Relaxed structures from a DFT study of these cases:
- the reaction Mg(py)* + pyridine(g) → Mg(py)2* (py = pyridine) at a top Mg atom (originally bonded to 5 Cl) on MgCl2(10-14)
- the reaction Mg(py)2* + 2 Cl* → Mg vacancy + MgCl2(py)2(g) (py = pyridine) at a top Mg atom (originally bonded to 5 Cl) on MgCl2(10-14)
- the reaction Mg* + 2 Cl* → Mg vacancy + MgCl2(g) at a top Mg atom (originally bonded to 5 Cl) on MgCl2(10-14)
- the reaction Mg* + 2 Cl* + 2 pyridine(g) → Mg vacancy + MgCl2(py)2(g) (py = pyridine) at a top Mg atom (originally bonded to 5 Cl) on MgCl2(10-14)
- the etch reaction MgCl2(s) + 2 pyridine(g) → MgCl2(py)2(g) (py = pyridine) of bulk MgCl2 (R-3m)
- a top Mg atom (originally bonded to 5 Cl) carrying 1 py (py = pyridine) on MgCl2(10-14)
- a top Mg atom (originally bonded to 5 Cl) carrying 2 py (py = pyridine) on MgCl2(10-14)

They can include metastable forms and reference structures, such as a clean host or a free molecule. Learned potentials proposed many of the starting structures, and made any amorphous part.

A slab (C10Cl48H10Mg24N2), relaxed in r2SCAN+rVV10 with the first 18 atoms held:
94
Lattice="13.0282 0 0 -5.1109 11.9838 0 0 0 27.5" pbc="T T F"
Cl 9.892 1.832 6.002
Cl 6.869 3.83 6.003
Cl 3.846 5.826 6.003
Cl 0.823 7.823 6.002
Cl -2.2 9.82 6
Cl 7.805 11.818 6
Cl 5.068 1.102 6.438
Cl 2.045 3.099 6.439
Cl -0.978 5.096 6.438
Cl 9.027 7.093 6.437
Cl 6.004 9.091 6.437
Cl 2.981 11.088 6.437
Mg 7.574 1.609 6.532
Mg 4.551 3.606 6.533
Mg 1.528 5.603 6.533
Mg -1.496 7.6 6.531
Mg 8.51 9.597 6.531
Mg 5.486 11.595 6.531
Mg 4.972 0.953 8.903
Mg 1.91 2.931 8.929
Mg 8.918 6.904 8.924
Cl 3.427 8.508 8.938
Mg 5.899 8.927 8.896
Mg 2.887 10.948 8.906
Cl 2.528 0.505 8.961
Cl 7.439 1.401 8.959
Cl -0.524 2.507 9.035
Cl 4.402 3.392 8.957
Cl 9.486 4.502 9.038
Mg -1.102 4.912 8.957
Cl 1.376 5.387 8.958
Cl 6.448 6.497 8.954
Cl -1.639 7.379 8.958
Cl 8.367 9.371 8.952
Cl 0.427 10.499 8.951
Cl 5.348 11.38 8.959
Cl 4.932 0.84 11.418
Cl 1.881 2.841 11.433
Cl 8.831 6.853 11.424
Mg 3.368 8.407 11.416
Cl 5.811 8.831 11.396
Mg 0.364 10.406 11.432
Cl 2.808 10.824 11.426
Mg 2.48 0.448 11.456
Cl 6.898 3.983 11.519
Cl -1.126 4.87 11.498
Cl 3.892 5.959 11.452
Mg 6.401 6.423 11.454
Cl 0.887 7.941 11.458
Cl -2.091 9.929 11.491
Cl -5.056 11.904 11.45
Cl 9.99 2.019 11.638
Mg -0.656 2.403 11.621
Mg 9.447 4.364 11.624
Mg 7.911 11.805 13.849
Mg 6.846 3.955 13.929
Mg 3.776 5.796 13.862
Mg 0.78 7.762 13.87
Cl 3.247 8.299 13.927
Mg -2.17 9.804 13.911
Cl 2.527 0.285 13.952
Cl 6.198 6.43 13.973
Cl 0.332 10.277 13.954
Cl -0.408 2.157 14.056
Cl 9.144 4.603 14.056
Cl 5.589 11.112 14.108
Cl 4.532 3.65 14.557
Cl 1.504 5.607 14.62
Cl -1.48 7.615 14.618
Cl 8.619 9.675 14.748
Cl 7.309 1.688 14.761
Mg 9.216 0.468 15.265
H 9.562 3.315 16.222
H 4.943 9.772 16.421
N 3.219 10.909 16.464
H 1.392 11.86 16.54
N 10.487 1.509 16.592
C 10.438 2.847 16.651
C 3.92 9.807 16.779
C 1.93 10.966 16.831
H 6.477 11.792 17.009
C 11.571 0.891 17.09
H -1.63 4.69 17.136
C 11.47 3.611 17.169
C 3.369 8.742 17.47
C 1.301 9.935 17.509
C -0.394 1.578 17.643
C -0.437 2.967 17.666
H 3.976 7.873 17.685
C 2.032 8.802 17.835
H 0.251 10.021 17.756
H 0.464 1.033 18.013
H 0.402 3.536 18.046
H 1.563 7.973 18.352

A slab (C10Cl48H10Mg24N2), relaxed in r2SCAN+rVV10 with the first 18 atoms held:
94
Lattice="13.0282 0 0 -5.1109 11.9838 0 0 0 27.5" pbc="T T F"
Cl 9.892 1.832 6.002
Cl 6.869 3.83 6.003
Cl 3.846 5.826 6.003
Cl 0.823 7.823 6.002
Cl -2.2 9.82 6
Cl 7.805 11.818 6
Cl 5.068 1.102 6.438
Cl 2.045 3.099 6.439
Cl -0.978 5.096 6.438
Cl 9.027 7.093 6.437
Cl 6.004 9.091 6.437
Cl 2.981 11.088 6.437
Mg 7.574 1.609 6.532
Mg 4.551 3.606 6.533
Mg 1.528 5.603 6.533
Mg -1.496 7.6 6.531
Mg 8.51 9.597 6.531
Mg 5.486 11.595 6.531
Mg 4.967 0.941 8.912
Mg 1.94 2.928 8.918
Mg -1.081 4.927 8.919
Mg 8.905 6.923 8.917
Mg 5.884 8.943 8.922
Cl 0.422 10.493 8.93
Mg 2.879 10.915 8.923
Cl 2.513 0.501 8.956
Cl 7.441 1.39 8.966
Cl -0.538 2.496 9
Cl 4.418 3.389 8.959
Cl 9.495 4.482 8.987
Cl 1.386 5.376 8.958
Cl 6.451 6.518 8.982
Cl -1.645 7.373 8.953
Cl 3.444 8.501 8.995
Cl 8.362 9.384 8.95
Cl 5.34 11.401 8.959
Cl 4.912 0.808 11.422
Cl 1.905 2.827 11.401
Cl -1.138 4.843 11.441
Cl 8.858 6.855 11.411
Cl 0.894 7.931 11.421
Cl 5.827 8.91 11.429
Cl -2.132 9.932 11.413
Mg 0.346 10.36 11.416
Cl 2.786 10.816 11.442
Mg 2.457 0.419 11.467
Mg -0.572 2.407 11.503
Cl 6.998 4.008 11.5
Mg 9.452 4.413 11.484
Mg 6.354 6.49 11.491
Cl 7.9 11.932 11.488
Cl 3.963 5.997 11.639
Mg 3.386 8.363 11.55
Cl 9.995 2.004 11.884
Mg 0.795 7.678 13.836
Mg -2.273 9.691 13.821
Cl -0.334 2.315 13.94
Mg 6.858 4.241 13.884
Cl 0.22 10.202 13.913
Mg 7.831 11.788 13.916
Cl 2.432 0.219 13.975
Cl 9.303 4.497 14.001
Cl 6.373 6.538 13.985
Cl 3.182 8.34 14.037
Cl 4.7 3.471 14.161
Cl 1.432 5.461 14.319
Cl 8.46 9.538 14.428
Mg 3.843 5.816 14.527
Cl -1.535 7.499 14.454
Mg 10.208 2.141 14.558
H 7.751 0.085 14.713
Cl 5.594 11.757 14.776
C 7.41 0.867 15.383
N 8.205 1.942 15.503
H -1.293 4.637 15.527
H 0.496 11.848 15.928
C 6.211 0.747 16.075
C 7.805 2.926 16.343
N 10.991 2.926 16.427
H 8.484 3.764 16.448
C -1.307 4.053 16.44
Cl 4.217 5.889 16.79
C 5.797 1.777 16.899
C 6.612 2.894 17.04
H 4.843 1.729 17.41
H 10.376 1.263 17.482
C 10.964 2.173 17.536
C -0.575 4.457 17.543
H 0.022 5.358 17.485
H 6.312 3.741 17.644
C 11.661 2.51 18.684
C -0.605 3.671 18.685
H 11.612 1.865 19.551
H -0.034 3.955 19.561

A slab (C10Cl48H10Mg24N2), relaxed in r2SCAN+rVV10 with the first 18 atoms held:
94
Lattice="13.0282 0 0 -5.1109 11.9838 0 0 0 27.5" pbc="T T F"
Cl 9.892 1.832 6.002
Cl 6.869 3.83 6.003
Cl 3.846 5.826 6.003
Cl 0.823 7.823 6.002
Cl -2.2 9.82 6
Cl 7.805 11.818 6
Cl 5.068 1.102 6.438
Cl 2.045 3.099 6.439
Cl -0.978 5.096 6.438
Cl 9.027 7.093 6.437
Cl 6.004 9.091 6.437
Cl 2.981 11.088 6.437
Mg 7.574 1.609 6.532
Mg 4.551 3.606 6.533
Mg 1.528 5.603 6.533
Mg -1.496 7.6 6.531
Mg 8.51 9.597 6.531
Mg 5.486 11.595 6.531
Mg 4.966 0.941 8.911
Mg 1.94 2.927 8.918
Mg -1.081 4.927 8.919
Mg 8.904 6.923 8.917
Mg 5.883 8.943 8.922
Cl 0.421 10.493 8.929
Mg 2.878 10.915 8.923
Cl 2.512 0.501 8.955
Cl 7.44 1.39 8.966
Cl -0.539 2.496 8.998
Cl 4.417 3.388 8.958
Cl 9.495 4.482 8.985
Cl 1.385 5.376 8.958
Cl 6.45 6.518 8.981
Cl -1.646 7.373 8.953
Cl 3.443 8.501 8.994
Cl 8.361 9.384 8.95
Cl 5.339 11.401 8.959
Cl 4.911 0.806 11.421
Cl 1.902 2.825 11.401
Cl -1.139 4.842 11.44
Cl 8.856 6.855 11.411
Cl 0.893 7.929 11.42
Cl 5.825 8.909 11.43
Cl -2.134 9.932 11.411
Mg 0.344 10.358 11.415
Cl 2.785 10.814 11.442
Mg 2.456 0.419 11.467
Mg -0.575 2.406 11.502
Cl 6.998 4.008 11.497
Mg 9.451 4.412 11.482
Mg 6.352 6.489 11.49
Mg 3.384 8.362 11.549
Cl 7.898 11.931 11.487
Cl 3.961 5.996 11.636
Cl 9.993 2.003 11.879
Mg 0.791 7.675 13.835
Mg -2.276 9.689 13.819
Cl -0.339 2.313 13.94
Mg 6.856 4.238 13.881
Cl 0.218 10.2 13.912
Mg 7.826 11.786 13.915
Cl 2.429 0.217 13.973
Cl 9.302 4.495 14
Cl 6.37 6.535 13.984
Cl 3.179 8.337 14.036
Cl 4.695 3.469 14.152
Cl 1.428 5.459 14.317
Cl 8.457 9.536 14.426
Mg 3.84 5.812 14.523
Cl -1.539 7.497 14.45
Mg 10.202 2.136 14.554
H 7.738 0.085 14.705
Cl 5.586 11.753 14.769
C 7.398 0.868 15.375
N 8.197 1.94 15.497
H -1.294 4.626 15.532
H 0.479 11.856 15.916
C 6.198 0.752 16.064
C 7.798 2.926 16.337
N 10.98 2.918 16.427
H 8.479 3.761 16.444
C -1.316 4.044 16.445
Cl 4.217 5.881 16.786
C 5.785 1.783 16.889
C 6.604 2.897 17.032
H 4.83 1.738 17.397
H 10.356 1.256 17.479
C 10.945 2.165 17.536
H 0.006 5.347 17.5
H 6.306 3.745 17.636
C -0.592 4.448 17.553
C 11.631 2.503 18.69
C -0.633 3.663 18.697
H 11.575 1.859 19.557
H -0.069 3.947 19.577

A molecule (C10Cl2H10MgN2), relaxed in r2SCAN+rVV10:
25
C10Cl2H10MgN2
Mg -1.975 0.186 0.549
Cl -3.3 0.206 -1.29
Cl -2.15 0.305 2.806
N -0.794 -1.581 0.261
C -0.712 -2.158 -0.946
C 0.07 -3.276 -1.183
C 0.793 -3.82 -0.131
C 0.704 -3.229 1.122
C -0.1 -2.113 1.277
H -1.313 -1.699 -1.724
H 0.104 -3.709 -2.173
H 1.414 -4.695 -0.283
H 1.245 -3.625 1.971
H -0.223 -1.618 2.235
N -0.528 1.705 0.107
C 0.251 2.209 1.074
C 1.224 3.162 0.823
C 1.396 3.615 -0.478
C 0.585 3.101 -1.48
C -0.365 2.149 -1.148
H 0.059 1.829 2.072
H 1.828 3.541 1.636
H 2.147 4.36 -0.706
H 0.679 3.431 -2.506
H -1.039 1.724 -1.884
